Relaxed structures: GaAs0.5625Sb0.4375/In0.5625Ga0.4375As on InP(001)

Each layer is strained to the substrate's lattice, and an alloy is one quasirandom cell.

A superlattice of the two layers (As39Ga35In13Sb9), relaxed in r2SCAN:
96
Lattice="8.3226 0 0 0 8.3226 0 0 0 35.1707" pbc="T T T"
Ga 0.061 0.013 0.673
Ga 4.178 4.176 0.83
Ga 8.306 4.152 0.781
Ga 4.093 8.303 0.755
As 2.051 0.014 2.133
As 2.062 4.148 2.149
As 6.263 4.156 2.23
Sb 6.267 8.307 2.219
Ga 2.01 6.239 3.491
Ga 2.07 2.085 3.553
Ga 6.25 2.158 3.698
Ga 6.347 6.14 3.676
As 0.053 2.095 5.011
As 4.106 2.097 5.011
As 0.078 6.224 5.025
Sb 4.117 6.231 5.065
Ga 0.092 0.007 6.389
Ga 0.109 4.152 6.406
Ga 4.059 0.123 6.495
Ga 4.044 4.043 6.515
As 2.042 0.036 7.917
Sb 6.271 0.041 7.93
As 2.039 4.123 7.922
Sb 6.273 4.124 7.934
Ga 2.07 6.229 9.25
Ga 1.983 2.094 9.359
Ga 6.241 6.247 9.449
Ga 6.369 2.079 9.562
As 0.076 2.093 10.938
Sb 4.116 2.093 10.921
Sb 0.056 6.239 10.935
Sb 4.096 6.226 10.926
Ga 0.118 0.114 12.396
Ga 0.039 4.057 12.44
Ga 4.027 0.005 12.467
Ga 4.136 4.151 12.536
As 6.277 4.109 13.842
As 2.059 0.04 13.929
Sb 6.247 0.036 13.859
As 2.054 4.129 13.902
Ga 6.348 6.133 15.24
Ga 1.994 6.23 15.239
Ga 2.093 2.104 15.362
Ga 6.219 2.175 15.396
As 0.003 2.083 16.706
Sb 4.181 6.158 16.718
As 8.321 6.232 16.668
As 4.15 2.185 16.805
Ga 4.161 4.111 18.341
In 8.321 4.168 18.269
In 8.292 8.308 18.287
In 4.188 0.067 18.364
As 6.167 4.141 19.796
As 2.156 4.22 19.754
As 2.059 8.238 19.878
As 6.26 0.018 19.964
Ga 2.095 6.183 21.232
Ga 6.226 6.185 21.23
In 2.074 2.116 21.314
Ga 6.241 2.138 21.281
As 8.317 6.137 22.598
As 4.164 6.151 22.617
As 4.275 2.173 22.748
As 8.203 2.181 22.758
Ga 4.198 4.204 24.135
Ga 8.283 4.209 24.142
In 4.2 8.283 24.156
In 8.277 8.274 24.167
As 2.083 4.173 25.457
As 6.237 4.273 25.578
As 2.09 0.008 25.671
As 6.223 8.217 25.79
In 2.104 6.184 27.148
Ga 6.227 6.183 27.149
In 6.223 2.143 27.155
In 2.106 2.157 27.151
As 8.216 6.213 28.572
As 0.002 2.093 28.694
As 4.276 6.128 28.655
As 4.166 2.2 28.785
Ga 4.215 4.21 30.21
In 8.274 4.195 30.221
In 4.199 8.282 30.18
In 8.278 8.274 30.192
As 2.183 4.286 31.6
As 2.083 8.196 31.711
As 6.144 4.17 31.771
As 6.231 8.32 31.836
In 2.117 2.12 33.073
Ga 2.1 6.196 33.138
Ga 6.205 2.097 33.167
Ga 6.222 6.23 33.182
As 8.256 2.117 34.537
As 0.014 6.207 34.521
As 4.227 2.094 34.634
As 4.145 6.223 34.566
